Relaxed point defects in Ba5Hf3C2O10 (Pmma)

Each is one defect in a periodic cell, named by the atoms that it adds and removes. Nearby atoms may have rearranged, and its site needn't be the most stable one. Unless it was free, the lattice is the bulk crystal's, which may come from another functional.

One interstitial C atom (Ba30C13Hf18O60, charge +4), loosely relaxed in r2SCAN:
121
Lattice="8.3593 -4.1807 0 -8.3593 -8.3614 0 0 0 -19.4297" pbc="T T T"
Ba -0.07 -6.269 -17.492
Ba 4.251 -6.28 -17.493
Ba -0.025 -10.495 -17.44
Ba -4.154 -10.415 -17.441
O -2.039 -8.36 -17.424
O 2.089 -8.337 -17.405
Ba -4.154 -6.31 -17.443
O -2.09 -4.185 -17.421
O 2.091 -4.213 -17.403
O 6.219 -4.19 -17.424
Ba -0.025 -2.06 -17.441
O -6.269 -8.365 -17.328
Hf 2.093 -8.339 -15.49
Hf 2.088 -4.213 -15.488
O -2.089 -10.457 -15.36
O -2.094 -6.272 -15.372
O -2.085 -2.099 -15.372
O -4.183 -8.367 -15.309
Hf -2.079 -8.363 -15.309
Hf -2.089 -4.186 -15.294
Hf 6.26 -4.189 -15.31
O 0.005 -0.004 -15.309
Hf -6.269 -8.366 -15.214
O 0.058 -8.341 -15.188
O 4.135 -8.342 -15.204
O 0.046 -4.212 -15.204
O 4.123 -4.21 -15.189
O 2.092 -10.383 -15.1
O 2.091 -6.276 -15.087
O 2.09 -2.169 -15.098
Ba -0.155 -10.496 -13.31
Ba -4.025 -10.417 -13.305
O -2.119 -8.353 -13.291
Ba -4.033 -6.312 -13.316
Ba -0.159 -6.276 -13.266
Ba 4.342 -6.277 -13.269
O -2.089 -4.187 -13.278
O 6.299 -4.198 -13.292
Ba -0.144 -2.061 -13.318
O -6.271 -8.364 -13.13
O 2.093 -7.437 -11.885
O 2.096 -5.093 -11.913
C 2.097 -6.254 -11.177
Ba -6.27 -8.36 -10.562
C -4.129 -6.35 -10.355
C -0.06 -2.005 -10.354
C -0.007 -10.526 -10.338
C -4.169 -10.37 -10.337
C 3.316 -6.254 -10.222
C 0.879 -6.249 -10.222
C 4.165 -6.274 -9.309
C 0.004 -6.25 -9.336
C -0.074 -10.454 -9.087
C -4.11 -10.436 -9.085
C -4.097 -6.259 -9.104
C -0.089 -2.091 -9.102
Ba 2.089 -8.633 -8.987
Ba -2.107 -8.368 -9.019
Ba -2.095 -4.177 -9.032
Ba 6.281 -4.162 -9.019
Ba 2.09 -3.89 -8.969
O 2.082 -8.384 -6.386
O -2.103 -8.346 -6.384
O -2.088 -4.183 -6.425
O 2.094 -4.157 -6.383
O 6.28 -4.197 -6.383
O -6.27 -8.363 -6.201
Ba -0.006 -6.281 -6.152
Ba 4.184 -6.264 -6.15
Ba 0.039 -10.527 -6.116
Ba -4.219 -10.376 -6.115
Ba -4.221 -6.353 -6.123
Ba 0.039 -2.007 -6.116
O -2.091 -10.453 -4.274
Hf -2.075 -8.367 -4.259
O 0.008 -8.355 -4.273
Hf 2.093 -8.366 -4.275
O 4.18 -8.356 -4.295
O -2.077 -6.271 -4.283
O 2.089 -6.272 -4.282
O 6.255 -6.273 -4.282
Hf -2.09 -4.183 -4.29
O -0.002 -4.19 -4.294
Hf 2.084 -4.178 -4.272
O 4.17 -4.189 -4.273
Hf 6.254 -4.177 -4.258
O 2.09 -10.441 -4.185
Hf -6.271 -8.363 -4.197
O -4.164 -8.362 -4.19
O 8.343 -4.181 -4.189
O 2.09 -2.104 -4.183
O -2.066 -8.362 -2.168
O 2.101 -8.342 -2.168
Ba -0.018 -6.271 -2.152
Ba 4.196 -6.275 -2.151
O -2.09 -4.183 -2.188
O 2.078 -4.204 -2.166
O 6.244 -4.185 -2.168
Ba -0.005 -10.468 -2.118
Ba -4.175 -10.439 -2.115
O -6.269 -8.363 -2.083
Ba -4.165 -6.285 -2.125
Ba -0.015 -2.081 -2.127
O -2.09 -10.455 -0.071
Hf -2.076 -8.371 -0.084
O 0.014 -8.36 -0.07
Hf 2.093 -8.36 -0.134
O 4.179 -8.36 -0.066
O -2.086 -6.275 -0.077
Hf -2.09 -4.184 -0.09
O 0.001 -4.188 -0.065
Hf 2.087 -4.188 -0.132
O 4.165 -4.188 -0.069
Hf 6.255 -4.177 -0.084
O -2.092 -2.093 -0.077
O 2.092 -10.445 -0.013
Hf -6.269 -8.364 -0.026
O -4.171 -8.365 -0.028
O 2.089 -6.274 -0.039
O 8.35 -4.183 -0.028
O 2.086 -2.103 -0.013

One interstitial C atom (Ba30C13Hf18O60, charge -2), relaxed in r2SCAN:
121
Lattice="8.3593 -4.1807 0 -8.3593 -8.3614 0 0 0 -19.4297" pbc="T T T"
Ba 0.015 -10.458 -17.369
O -2.099 -8.379 -17.413
O 2.108 -8.37 -17.361
O -6.271 -8.328 -17.358
Ba -4.187 -6.278 -17.369
Ba 0.01 -6.273 -17.38
Ba 4.175 -6.273 -17.376
O -2.086 -4.166 -17.423
O 2.09 -4.199 -17.412
O 6.319 -4.187 -17.42
Ba 0.015 -2.091 -17.376
Ba 4.185 -2.095 -17.376
O -2.084 -10.46 -15.356
O -2.124 -6.271 -15.403
O 4.199 -4.193 -15.413
O -2.082 -2.093 -15.356
O 2.087 -2.07 -15.379
O -8.347 -8.362 -15.262
O -4.186 -8.372 -15.286
Hf -2.098 -8.371 -15.284
O 0.009 -8.388 -15.341
O 4.17 -8.353 -15.316
O -6.26 -6.282 -15.256
O 2.091 -6.277 -15.27
Hf -2.106 -4.166 -15.296
O 0.003 -4.175 -15.335
Hf 2.109 -4.167 -15.279
Hf 6.277 -4.201 -15.279
Hf -6.267 -8.376 -15.212
Hf 2.095 -8.37 -15.217
Ba -0.058 -6.247 -13.407
Ba -0.101 -10.445 -13.329
O -2.051 -8.346 -13.29
Ba -4.069 -6.241 -13.329
O -2.102 -4.184 -13.298
O 6.202 -4.181 -13.279
O 2.236 -4.012 -13.325
Ba 4.224 -2.164 -13.293
O 2.099 -8.417 -13.162
Ba 4.166 -6.182 -13.233
Ba -0.036 -2.236 -13.24
O -6.255 -8.402 -13.124
C 0.755 -5.786 -10.967
Ba -6.219 -8.367 -10.488
C 0.08 -10.484 -10.373
Ba 2.014 -8.231 -10.413
C -4.224 -6.241 -10.383
C 4.304 -6.379 -10.274
C 4.129 -2.113 -10.326
C -0.001 -1.946 -10.292
C 0.154 -6.149 -9.866
Ba -1.97 -4.266 -9.207
Ba 2.063 -4.241 -9.191
C -0.018 -10.48 -9.123
C -4.144 -6.291 -9.133
C 4.224 -2.123 -9.075
Ba -2.044 -8.363 -8.954
C 4.262 -6.234 -9.029
Ba 6.302 -4.181 -9.021
C 0.058 -2.042 -9.044
C -0.275 -6.398 -8.643
O -2.133 -8.446 -6.298
O 2.106 -4.187 -6.265
O 6.31 -4.182 -6.35
O -2.131 -4.133 -6.303
Ba 0.135 -10.437 -6.158
O 2.158 -8.426 -6.159
O -6.238 -8.336 -6.187
Ba -4.239 -6.263 -6.169
Ba -4.234 -10.422 -6.123
Ba 0.063 -6.307 -6.061
Ba 4.137 -6.348 -6.117
Ba 0.064 -2.084 -6.117
O -2.083 -10.468 -4.206
Hf -6.251 -8.363 -4.178
Hf -2.084 -8.382 -4.232
O 0.007 -8.398 -4.167
Hf 2.111 -8.381 -4.16
O -2.083 -6.285 -4.222
Hf -2.08 -4.19 -4.246
O 0.014 -4.172 -4.186
Hf 2.111 -4.19 -4.21
O 4.199 -4.183 -4.212
Hf 6.283 -4.182 -4.249
O -2.078 -2.091 -4.211
O 2.103 -2.102 -4.157
O 0.008 -0.003 -4.189
O -4.162 -8.378 -4.149
O -6.246 -6.286 -4.091
O 2.125 -6.278 -4.119
O -4.156 -4.195 -4.127
Ba 0.006 -10.461 -2.078
O -6.265 -8.388 -2.073
O -2.075 -8.368 -2.121
O 2.087 -8.366 -2.064
Ba -4.157 -6.28 -2.082
Ba 0.007 -6.276 -2.078
Ba 4.201 -6.275 -2.086
O -2.066 -4.191 -2.129
O 2.114 -4.173 -2.108
O 6.279 -4.187 -2.14
Ba 0.004 -2.098 -2.088
Ba 4.194 -2.099 -2.081
O -2.08 -10.459 -0.064
O -2.075 -6.277 -0.051
O -2.082 -2.095 -0.07
Hf -6.262 -8.365 -0.001
O -4.172 -8.365 -0.031
Hf -2.081 -8.37 -0.029
O 0.007 -8.363 -0.016
Hf 2.099 -8.368 0
O -6.261 -6.275 -0.025
O 2.099 -6.277 -0.03
O -4.169 -4.19 -0.04
Hf -2.08 -4.184 -0.041
O 0.011 -4.188 -0.05
Hf 2.1 -4.185 -0.023
O 4.195 -4.186 -0.038
Hf 6.283 -4.187 -0.037
O 2.103 -2.093 -0.007
O 0.011 -0.009 -0.043

One interstitial C atom (Ba30C13Hf18O60, charge -4), loosely relaxed in r2SCAN:
121
Lattice="8.3593 -4.1807 0 -8.3593 -8.3614 0 0 0 -19.4297" pbc="T T T"
Hf -6.268 -8.381 -19.425
O -4.18 -8.379 -19.407
O -0.003 -8.38 -19.425
Hf 2.089 -8.379 -19.425
O -2.088 -6.289 -19.415
O 2.092 -6.289 -19.42
O 4.181 -4.202 -19.424
O 2.09 -2.109 -19.405
O 0.002 -0.02 -19.427
O -2.092 -8.403 -17.366
O -2.105 -4.181 -17.38
O 2.098 -4.203 -17.371
Ba 0.003 -10.471 -17.34
O -6.281 -8.355 -17.331
O 2.094 -8.396 -17.339
Ba -4.188 -6.29 -17.345
Ba 0.006 -6.286 -17.349
Ba 4.174 -6.289 -17.34
O 6.281 -4.198 -17.345
Ba 0.008 -2.11 -17.347
Ba 4.174 -2.108 -17.345
O -2.09 -10.475 -15.27
O -4.184 -8.38 -15.256
O 0.009 -8.388 -15.278
O -2.088 -6.293 -15.348
O 2.086 -6.292 -15.29
O -4.183 -4.209 -15.283
O -0.003 -4.2 -15.335
O 4.183 -4.192 -15.29
O -2.081 -2.106 -15.287
O 2.086 -2.098 -15.309
Hf -6.275 -8.379 -15.183
Hf -2.083 -8.374 -15.236
Hf 2.1 -8.368 -15.189
O -6.274 -6.29 -15.223
Hf -2.098 -4.195 -15.246
Hf 2.094 -4.206 -15.225
Hf 6.259 -4.211 -15.206
O -0.004 -0.011 -15.227
Ba -0.04 -10.424 -13.263
O -2.055 -4.258 -13.255
Ba -0.005 -2.199 -13.261
Ba 4.182 -2.1 -13.251
O -2.065 -8.35 -13.236
O 2.099 -8.346 -13.153
Ba -4.098 -6.291 -13.242
Ba -0.032 -6.245 -13.229
O 2.052 -4.158 -13.24
O 6.225 -4.203 -13.167
O -6.271 -8.423 -13.13
Ba 4.166 -6.287 -13.08
C -0.002 -10.472 -10.353
C -4.011 -10.284 -10.396
C -4.22 -6.428 -10.384
C -0.115 -6.354 -10.36
C 0.018 -2.072 -10.405
Ba 2.135 -8.338 -10.256
C 4.163 -6.283 -10.263
Ba 6.216 -4.221 -10.256
Ba -6.271 -8.417 -10.218
Ba -2.076 -8.371 -9.446
Ba -2.201 -4.071 -9.268
Ba 2.193 -4.311 -9.25
C 0.097 -2.187 -9.155
C 4.067 -2.101 -9.176
C 0.06 -10.477 -9.096
C -4.133 -6.258 -9.136
C -0.057 -6.193 -9.112
C 3.686 -6.778 -8.901
C 4.662 -5.788 -8.897
O -2.083 -8.431 -6.297
Ba 4.193 -6.288 -6.262
O -2.093 -4.175 -6.287
O 2.092 -4.195 -6.278
Ba 0.032 -10.494 -6.209
O 2.01 -8.477 -6.158
O -6.296 -8.337 -6.201
Ba 0.051 -6.329 -6.215
Ba -4.274 -6.237 -6.245
O 6.375 -4.108 -6.167
Ba 4.202 -2.157 -6.24
Ba -0.019 -2.026 -6.245
Hf -2.094 -8.379 -4.256
Hf -2.088 -4.194 -4.265
Hf -6.262 -8.38 -4.204
O -4.173 -8.382 -4.175
Hf 2.085 -8.384 -4.193
O -2.088 -6.288 -4.207
O -4.177 -4.213 -4.154
O 0.001 -4.201 -4.191
Hf 2.089 -4.198 -4.246
O 4.179 -4.179 -4.163
Hf 6.278 -4.19 -4.202
O 2.093 -2.113 -4.169
O -2.092 -10.454 -4.095
O -0.018 -8.371 -4.118
O -6.266 -6.298 -4.061
O 2.076 -6.286 -4.144
O -2.075 -2.107 -4.139
O 0.013 -0.022 -4.081
Ba -0.003 -10.467 -2.093
O -6.239 -8.413 -2.051
O -2.112 -8.346 -2.081
Ba -4.173 -6.289 -2.106
Ba -0.007 -6.286 -2.11
Ba 4.181 -6.29 -2.112
O -2.082 -4.215 -2.093
O 2.088 -4.19 -2.086
O 6.259 -4.201 -2.053
Ba 0 -2.112 -2.106
Ba 4.183 -2.105 -2.1
O 2.083 -8.364 -2.048
O -2.089 -10.469 -0.007
Hf -2.092 -8.379 -0.012
O -6.269 -6.291 -0.001
O -4.18 -4.2 -0.007
Hf -2.091 -4.198 -0.019
O 0 -4.2 -0.002
Hf 2.091 -4.199 -0.01
Hf 6.27 -4.199 0
O -2.091 -2.109 -0.008

One interstitial C atom (Ba30C13Hf18O60, charge +3, atomic moments summing to 0.6 μB), loosely relaxed in r2SCAN:
121
Lattice="8.3593 -4.1807 0 -8.3593 -8.3614 0 0 0 -19.4297" pbc="T T T"
O -2.132 -10.452 -19.397
O 2.051 -10.453 -19.355
Hf -6.31 -8.362 -19.407
O -4.218 -8.361 -19.402
O -0.028 -8.358 -19.385
Hf 2.065 -8.368 -19.395
O 4.151 -8.362 -19.384
O -2.125 -6.265 -19.428
O 6.225 -6.277 -19.428
O -0.054 -4.181 -19.397
Hf 2.03 -4.173 -19.399
O 4.125 -4.18 -19.377
O 8.316 -4.183 -19.408
O 2.041 -2.089 -19.357
O 2.044 -6.27 -19.343
Ba -0.041 -10.453 -17.365
Ba -4.255 -6.315 -17.396
Ba -0.012 -6.313 -17.373
Ba 4.093 -6.227 -17.385
Ba 4.128 -2.09 -17.362
Ba -0.023 -2.048 -17.391
O -6.327 -8.368 -17.285
O 2.093 -8.358 -17.258
O -2.125 -8.306 -17.35
O -2.12 -4.18 -17.338
O 1.957 -4.178 -17.254
O 6.23 -4.237 -17.349
Hf -2.154 -4.181 -15.422
O -2.144 -10.453 -15.317
O -4.241 -8.367 -15.257
Hf -2.133 -8.371 -15.264
O 4.093 -4.177 -15.267
Hf 6.21 -4.173 -15.264
O 2.045 -10.454 -15.161
Hf -6.335 -8.371 -15.209
O -0.034 -8.363 -15.232
Hf 2.039 -8.368 -15.183
O 2.019 -6.269 -15.154
O 6.196 -6.317 -15.167
O -2.162 -6.226 -15.168
Hf 2.003 -4.164 -15.174
O 8.304 -4.183 -15.226
O 4.168 -8.362 -15.087
O 1.995 -2.091 -15.144
O -0.129 -4.176 -15.006
Ba -4.225 -6.403 -13.381
Ba 4.137 -6.148 -13.383
Ba -0.17 -10.461 -13.274
Ba -4.114 -10.449 -13.3
Ba -0.121 -6.359 -13.273
Ba -0.115 -1.989 -13.262
O -2.149 -8.375 -13.247
O 6.197 -4.165 -13.246
O -6.29 -8.345 -13.053
O 2.007 -8.35 -13.033
O 2.135 -4.205 -13.041
O -2.341 -4.197 -12.485
C -3.032 -4.194 -11.365
C 4.893 -7.199 -10.685
C -3.465 -5.364 -10.674
Ba 2.058 -8.384 -10.489
Ba 2.179 -4.161 -10.466
Ba -6.212 -8.361 -10.44
C 0.129 -10.458 -10.306
C -4.168 -10.427 -10.323
C 0.173 -6.273 -10.29
C 0.171 -2.082 -10.295
C 4.406 -6.286 -9.972
C -3.959 -6.259 -9.944
C -0.032 -10.457 -9.062
C -4.089 -10.449 -9.071
C 0.081 -6.332 -9.04
C 0.055 -2.01 -9.049
Ba -2.049 -8.373 -8.933
Ba 6.315 -4.166 -8.938
Ba -1.67 -4.175 -8.652
O -2.126 -8.304 -6.346
O -2.185 -4.178 -6.281
O 6.229 -4.238 -6.345
O 2.121 -8.363 -6.154
O 2.066 -4.206 -6.155
Ba 0.093 -10.454 -6.089
O -6.275 -8.329 -6.146
Ba -4.307 -6.279 -6.089
Ba 4.047 -6.262 -6.081
Ba 4.052 -2.087 -6.109
Ba 0.117 -6.322 -6.029
Ba 0.121 -2.026 -6.05
O -2.12 -10.45 -4.257
Hf -2.112 -8.36 -4.214
O -0.019 -8.368 -4.165
O -2.118 -6.271 -4.203
O 6.244 -6.27 -4.204
Hf -2.111 -4.18 -4.189
O -0.032 -4.178 -4.155
O 4.16 -4.19 -4.158
Hf 6.238 -4.18 -4.214
O 8.33 -4.172 -4.154
Hf -6.28 -8.352 -4.126
Hf 2.088 -8.368 -4.123
O 4.169 -8.362 -4.133
O -4.189 -8.347 -4.148
O -6.267 -6.267 -4.082
O 2.089 -6.274 -4.085
Hf 2.063 -4.177 -4.137
O 2.073 -2.086 -4.089
O -2.107 -8.375 -2.094
Ba -0.03 -6.286 -2.05
O -2.119 -4.181 -2.089
O 6.225 -4.167 -2.093
Ba -0.048 -10.453 -2.048
O -6.302 -8.359 -2.023
O 2.06 -8.36 -2.015
Ba -4.199 -6.285 -2.044
Ba 4.147 -6.255 -2.046
O 2.049 -4.185 -2.018
Ba -0.036 -2.074 -2.05
Ba 4.16 -2.092 -2.047
Hf -2.13 -4.18 -0.059
Hf -2.125 -8.361 -0.004
Hf 6.225 -4.182 -0.004

One interstitial C atom (Ba30C13Hf18O60, charge -1, atomic moments summing to 0.5 μB), loosely relaxed in r2SCAN:
121
Lattice="8.3593 -4.1807 0 -8.3593 -8.3614 0 0 0 -19.4297" pbc="T T T"
Ba 0.011 -10.459 -17.369
O -2.09 -8.383 -17.41
O 2.107 -8.37 -17.359
O -6.271 -8.334 -17.361
Ba -4.179 -6.281 -17.373
Ba 0.004 -6.276 -17.381
Ba 4.179 -6.273 -17.374
O -2.088 -4.166 -17.42
O 2.093 -4.204 -17.413
O 6.305 -4.19 -17.415
Ba 0.01 -2.093 -17.375
Ba 4.183 -2.097 -17.377
O -2.084 -10.461 -15.355
O -2.114 -6.277 -15.403
O 4.192 -4.193 -15.386
O 2.089 -2.073 -15.372
O -4.184 -8.376 -15.286
Hf -2.093 -8.375 -15.286
O 0.018 -8.377 -15.313
O 4.177 -8.357 -15.315
O -6.264 -6.286 -15.271
O 2.092 -6.283 -15.251
Hf -2.101 -4.172 -15.294
O 0.005 -4.181 -15.346
Hf 2.101 -4.168 -15.271
Hf 6.274 -4.2 -15.279
O -2.086 -2.096 -15.338
O 0.011 -0.006 -15.27
Hf -6.268 -8.375 -15.223
Hf 2.105 -8.377 -15.222
Ba -0.06 -6.251 -13.401
Ba -0.108 -10.451 -13.337
O -2.051 -8.345 -13.286
Ba -4.051 -6.272 -13.345
O -2.067 -4.219 -13.293
O 6.213 -4.173 -13.276
O 2.186 -4.023 -13.304
Ba -0.048 -2.2 -13.271
Ba 4.216 -2.169 -13.287
O 2.15 -8.46 -13.155
Ba 4.178 -6.168 -13.233
O -6.261 -8.4 -13.128
C 0.943 -6.025 -10.934
Ba 2.179 -8.356 -10.551
Ba -6.234 -8.395 -10.527
C 0.102 -10.449 -10.369
C -4.178 -6.316 -10.374
C -4.199 -10.438 -10.305
C 4.312 -6.359 -10.255
C -0.01 -1.996 -10.298
C 0.201 -6.141 -9.864
C 0.014 -10.448 -9.118
C -4.124 -6.33 -9.122
Ba 2.085 -4.211 -9.079
C 4.229 -2.123 -9.054
Ba -2.035 -8.362 -8.979
C 4.23 -6.166 -9.018
Ba -2.123 -4.181 -8.968
Ba 6.331 -4.166 -9.015
C 0.01 -2.117 -9.049
C -0.344 -6.161 -8.674
O 6.319 -4.181 -6.365
O -2.104 -8.421 -6.328
O 2.109 -4.184 -6.295
O -2.168 -4.132 -6.325
O -6.258 -8.351 -6.187
O 2.125 -8.391 -6.174
Ba -4.269 -6.284 -6.157
Ba -4.219 -10.408 -6.114
Ba 0.127 -10.444 -6.144
Ba 4.126 -6.321 -6.099
Ba 0.06 -2.056 -6.11
Ba 0.053 -6.311 -6.043
O -2.088 -10.46 -4.225
Hf -6.261 -8.361 -4.174
O -4.166 -8.368 -4.172
Hf -2.084 -8.375 -4.232
O 0 -8.392 -4.166
Hf 2.101 -8.375 -4.163
O -2.089 -6.278 -4.242
Hf -2.092 -4.185 -4.238
O 0.005 -4.173 -4.224
Hf 2.102 -4.183 -4.21
O 4.191 -4.181 -4.23
Hf 6.278 -4.177 -4.248
O -2.081 -2.088 -4.227
O 2.095 -2.101 -4.167
O 0 -0.001 -4.182
O -6.254 -6.28 -4.111
O 2.114 -6.27 -4.134
O -4.168 -4.194 -4.144
Ba -4.169 -10.456 -2.076
Ba 0.004 -10.457 -2.077
O -6.26 -8.385 -2.079
O -2.085 -8.365 -2.13
O 2.083 -8.363 -2.072
Ba -4.169 -6.279 -2.078
Ba 0.005 -6.278 -2.076
Ba 4.191 -6.275 -2.081
O -2.07 -4.187 -2.138
O 2.103 -4.172 -2.122
O 6.27 -4.184 -2.147
Ba 0.002 -2.094 -2.08
O -2.081 -10.459 -0.07
O -2.081 -6.276 -0.059
O 0.007 -4.186 -0.055
O -2.084 -2.094 -0.078
Hf -6.264 -8.366 -0.003
O -4.174 -8.364 -0.032
Hf -2.084 -8.369 -0.027
O 0.005 -8.365 -0.024
Hf 2.096 -8.367 -0.003
O -6.264 -6.275 -0.027
O 2.098 -6.276 -0.038
O -4.173 -4.19 -0.045
Hf -2.084 -4.183 -0.035
Hf 2.096 -4.185 -0.027
O 4.189 -4.185 -0.047
Hf 6.279 -4.186 -0.034
O 2.098 -2.095 -0.013
O 0.008 -0.006 -0.048

One interstitial C atom (Ba30C13Hf18O60, charge -3, atomic moments summing to 0.4 μB), loosely relaxed in r2SCAN:
121
Lattice="8.3593 -4.1807 0 -8.3593 -8.3614 0 0 0 -19.4297" pbc="T T T"
Hf -6.268 -8.381 -19.425
O -4.18 -8.379 -19.411
Hf 2.089 -8.379 -19.427
O -2.09 -6.288 -19.424
O 2.093 -6.289 -19.422
O 4.18 -4.201 -19.427
O 2.09 -2.109 -19.409
Ba 0.004 -10.47 -17.352
O -2.09 -8.401 -17.375
Ba -4.19 -6.291 -17.355
Ba 0.006 -6.287 -17.36
O -2.104 -4.179 -17.385
O 2.097 -4.202 -17.371
Ba 0.009 -2.11 -17.358
Ba 4.174 -2.109 -17.35
O -6.285 -8.355 -17.328
O 2.095 -8.399 -17.34
Ba 4.175 -6.289 -17.348
O 6.284 -4.201 -17.346
O -2.09 -10.478 -15.276
O -4.186 -8.38 -15.26
O 0.011 -8.386 -15.281
O -2.089 -6.292 -15.35
O 2.092 -6.295 -15.286
O -4.183 -4.205 -15.281
Hf -2.096 -4.198 -15.256
O -0.002 -4.201 -15.331
O 4.183 -4.2 -15.288
O -2.084 -2.106 -15.281
O 2.086 -2.1 -15.296
Hf -6.275 -8.381 -15.188
Hf -2.085 -8.374 -15.249
Hf 2.099 -8.372 -15.197
O -6.273 -6.292 -15.211
Hf 2.093 -4.207 -15.23
Hf 6.262 -4.212 -15.213
O -0.004 -0.013 -15.217
Ba -0.05 -10.415 -13.283
O -2.06 -8.354 -13.254
Ba -4.079 -6.292 -13.258
O -2.065 -4.25 -13.259
Ba -0.015 -2.21 -13.274
Ba 4.196 -2.102 -13.279
Ba 4.17 -6.287 -13.171
Ba -0.044 -6.249 -13.232
O 2.062 -4.178 -13.24
O 6.212 -4.201 -13.162
O -6.259 -8.429 -13.119
O 2.102 -8.336 -13.149
C 0.023 -10.498 -10.352
C -3.983 -10.264 -10.374
C -4.235 -6.432 -10.373
C -0.011 -2.049 -10.394
Ba -6.272 -8.433 -10.342
Ba 2.118 -8.357 -10.283
C -0.113 -6.388 -10.338
Ba 6.225 -4.205 -10.3
C 4.172 -6.277 -10.235
Ba -2.079 -8.377 -9.222
C 0.13 -2.221 -9.157
C 4.054 -2.095 -9.171
C 0.048 -10.453 -9.098
C -4.116 -6.254 -9.131
C -0.094 -6.174 -9.1
Ba 2.178 -4.305 -9.11
Ba -2.183 -4.07 -9.098
C 3.662 -6.794 -8.936
C 4.681 -5.777 -8.943
O -2.083 -8.429 -6.325
O -2.1 -4.157 -6.303
O 2.108 -4.203 -6.293
Ba 0.042 -10.508 -6.189
O 2.011 -8.469 -6.158
O -6.302 -8.331 -6.194
Ba 0.062 -6.335 -6.178
Ba 4.185 -6.29 -6.247
Ba -4.3 -6.239 -6.218
O 6.373 -4.119 -6.167
Ba 4.195 -2.149 -6.206
Ba -0.008 -1.999 -6.225
Hf -2.096 -8.378 -4.254
Hf -2.089 -4.192 -4.263
Hf -6.263 -8.38 -4.197
O -4.172 -8.38 -4.189
Hf 2.084 -8.383 -4.189
O -2.084 -6.286 -4.232
O 2.079 -6.283 -4.154
O -4.177 -4.208 -4.166
O 0.003 -4.2 -4.214
Hf 2.091 -4.194 -4.238
O 4.178 -4.182 -4.173
Hf 6.277 -4.19 -4.199
O -2.078 -2.108 -4.151
O 2.092 -2.115 -4.179
O -2.094 -10.45 -4.117
O -0.02 -8.368 -4.131
O -6.265 -6.296 -4.063
O 0.013 -0.022 -4.079
Ba -0.005 -10.466 -2.088
O -6.235 -8.415 -2.054
O 2.084 -8.359 -2.053
O -2.113 -8.344 -2.096
Ba -4.17 -6.286 -2.101
Ba -0.007 -6.287 -2.097
Ba 4.184 -6.289 -2.106
O -2.078 -4.218 -2.107
O 2.085 -4.191 -2.094
O 6.254 -4.197 -2.057
Ba -0.005 -2.109 -2.098
Ba 4.185 -2.106 -2.094
O -2.09 -10.468 -0.013
Hf -2.092 -8.377 -0.018
O -0.003 -8.381 -0.002
O -6.269 -6.291 -0.006
O -4.18 -4.199 -0.013
Hf -2.09 -4.199 -0.024
O 0 -4.199 -0.009
Hf 2.09 -4.199 -0.009
Hf 6.27 -4.199 -0.004
O -2.091 -2.109 -0.015
O 0.002 -0.018 -0.003
